Relaxed structures: P4/mmm MnPd(001) on Pnma Sb2Se3(101)

4 cells of MnPd(001) on 1 of Sb2Se3(101), with [110] along [010]; the film is strained by +4.0% and −0.7% in the plane and −1.8% along its normal. The learned potential PET-MAD placed the film on the substrate, for up to three pairs of terminations. DFT then relaxed up to 6 Å on each side of the interface, with the rest of the substrate held and the rest of the film rigid, and the same atoms of each slab alone.

The interface (32 Mn, 32 Pd, 24 Sb and 36 Se atoms), relaxed in r2SCAN+rVV10:
124
Lattice="3.9915 0 0 0 16.7098 0 0 0 51.84" pbc="T T F"
Se 2.996 14.915 6.522
Se 0.998 11.791 7.78
Se 0.988 8.284 8.218
Sb 1.002 14.415 8.18
Sb 2.983 6.592 8.679
Se 0.995 4.117 9.643
Sb 2.994 11.035 9.607
Sb 2.987 1.997 10.258
Se 2.996 13.41 10.617
Se 0.995 0.184 10.982
Se 2.987 6.963 11.276
Se 1.001 10.396 11.791
Sb 0.987 5.099 12.022
Se 2.994 2.97 12.653
Sb 0.998 12.845 12.668
Sb 0.998 0.626 13.633
Se 2.994 15.548 13.796
Sb 2.994 9.497 14.133
Se 2.994 12.143 14.511
Se 2.994 6.311 14.705
Se 0.998 9.389 15.926
Se 0.998 3.556 16.12
Sb 0.998 6.202 16.497
Se 0.998 0.151 16.835
Sb 2.994 15.073 16.998
Sb 2.994 2.855 17.962
Se 0.998 12.729 17.978
Sb 2.994 10.597 18.594
Se 2.994 5.293 18.87
Se 0.998 8.777 19.351
Se 2.994 15.53 19.631
Se 0.998 2.304 20.112
Sb 0.998 13.71 20.388
Sb 0.998 4.742 21.02
Se 2.994 11.578 21.004
Sb 0.998 9.234 21.984
Se 2.994 7.446 22.147
Sb 2.994 1.395 22.485
Se 2.994 4.041 22.862
Se 2.994 14.918 23.056
Se 0.998 1.286 24.277
Se 0.998 12.164 24.471
Sb 0.998 14.809 24.848
Se 0.998 8.759 25.186
Sb 2.994 6.971 25.349
Se 0.997 4.683 26.128
Sb 2.994 11.462 26.314
Sb 2.993 2.896 26.552
Se 2.995 15.676 27.237
Se 2.994 7.116 28.044
Se 0.998 11.05 28.534
Se 0.998 2.566 28.582
Sb 0.999 14.888 28.837
Sb 2.994 9.297 29.276
Sb 0.999 0.658 30.259
Sb 0.999 5.567 31.589
Se 0.999 8.259 31.915
Se 2.995 11.273 32.21
Se 2.995 15.216 32.188
Se 2.995 2.743 32.251
Mn 2.995 4.986 33.552
Mn 2.995 9.001 33.56
Mn 2.995 0.644 33.733
Mn 0.999 2.743 33.81
Mn 0.999 11.192 33.77
Mn 2.995 13.223 33.791
Mn 0.999 15.272 33.772
Mn 0.999 6.911 33.938
Pd 0.999 0.657 35.517
Pd 0.999 4.841 35.536
Pd 0.999 9.054 35.528
Pd 2.995 2.769 35.583
Pd 2.995 6.961 35.581
Pd 2.995 11.114 35.578
Pd 0.999 13.226 35.56
Pd 2.995 15.301 35.609
Mn 2.995 0.686 37.316
Mn 0.999 2.754 37.318
Mn 2.995 4.854 37.311
Mn 0.999 6.949 37.332
Mn 2.995 9.039 37.313
Mn 0.999 11.127 37.321
Mn 2.995 13.207 37.331
Mn 0.999 15.307 37.339
Pd 0.999 0.679 39.089
Pd 2.995 2.768 39.089
Pd 0.999 4.856 39.089
Pd 2.995 6.945 39.089
Pd 0.999 9.034 39.089
Pd 2.995 11.123 39.089
Pd 0.999 13.211 39.089
Pd 2.995 15.3 39.089
Mn 2.995 0.679 40.856
Mn 0.999 2.768 40.856
Mn 2.995 4.856 40.856
Mn 0.999 6.945 40.856
Mn 2.995 9.034 40.856
Mn 0.999 11.123 40.856
Mn 2.995 13.211 40.856
Mn 0.999 15.3 40.856
Pd 0.999 0.679 42.624
Pd 2.995 2.768 42.624
Pd 0.999 4.856 42.624
Pd 2.995 6.945 42.624
Pd 0.999 9.034 42.624
Pd 2.995 11.123 42.624
Pd 0.999 13.211 42.624
Pd 2.995 15.3 42.624
Mn 2.995 0.679 44.391
Mn 0.999 2.768 44.391
Mn 2.995 4.856 44.391
Mn 0.999 6.945 44.391
Mn 2.995 9.034 44.391
Mn 0.999 11.123 44.391
Mn 2.995 13.211 44.391
Mn 0.999 15.3 44.391
Pd 0.999 0.679 46.158
Pd 2.995 2.768 46.158
Pd 0.999 4.856 46.158
Pd 2.995 6.945 46.158
Pd 0.999 9.034 46.158
Pd 2.995 11.123 46.158
Pd 0.999 13.211 46.158
Pd 2.995 15.3 46.158

The strained slab of P4/mmm MnPd(001) alone (32 Mn and 32 Pd atoms), relaxed in r2SCAN+rVV10:
64
Lattice="3.9915 0 0 0 16.7098 0 0 0 25.6" pbc="T T F"
Mn 2.958 0.545 6.594
Mn 0.962 2.634 6.594
Mn 2.958 4.723 6.594
Mn 0.962 6.811 6.594
Mn 2.958 8.9 6.594
Mn 0.962 10.989 6.594
Mn 2.958 13.078 6.594
Mn 0.962 15.166 6.594
Pd 0.962 0.545 8.335
Pd 2.958 2.634 8.335
Pd 0.962 4.722 8.335
Pd 2.958 6.811 8.335
Pd 0.962 8.9 8.335
Pd 2.958 10.989 8.335
Pd 0.962 13.077 8.335
Pd 2.958 15.166 8.335
Mn 2.958 0.545 10.145
Mn 0.962 2.634 10.145
Mn 2.958 4.723 10.145
Mn 0.962 6.811 10.145
Mn 2.958 8.9 10.145
Mn 0.962 10.989 10.145
Mn 2.958 13.078 10.145
Mn 0.962 15.166 10.145
Pd 0.962 0.545 11.916
Pd 2.958 2.634 11.916
Pd 0.962 4.722 11.916
Pd 2.958 6.811 11.916
Pd 0.962 8.9 11.916
Pd 2.958 10.989 11.916
Pd 0.962 13.077 11.916
Pd 2.958 15.166 11.916
Mn 2.958 0.545 13.684
Mn 0.962 2.634 13.684
Mn 2.958 4.722 13.684
Mn 0.962 6.811 13.684
Mn 2.958 8.9 13.684
Mn 0.962 10.989 13.684
Mn 2.958 13.077 13.684
Mn 0.962 15.166 13.684
Pd 0.962 0.545 15.451
Pd 2.958 2.634 15.451
Pd 0.962 4.722 15.451
Pd 2.958 6.811 15.451
Pd 0.962 8.9 15.451
Pd 2.958 10.989 15.451
Pd 0.962 13.077 15.451
Pd 2.958 15.166 15.451
Mn 2.958 0.545 17.218
Mn 0.962 2.634 17.218
Mn 2.958 4.722 17.218
Mn 0.962 6.811 17.218
Mn 2.958 8.9 17.218
Mn 0.962 10.989 17.218
Mn 2.958 13.077 17.218
Mn 0.962 15.166 17.218
Pd 0.962 0.545 18.986
Pd 2.958 2.634 18.986
Pd 0.962 4.722 18.986
Pd 2.958 6.811 18.986
Pd 0.962 8.9 18.986
Pd 2.958 10.989 18.986
Pd 0.962 13.077 18.986
Pd 2.958 15.166 18.986
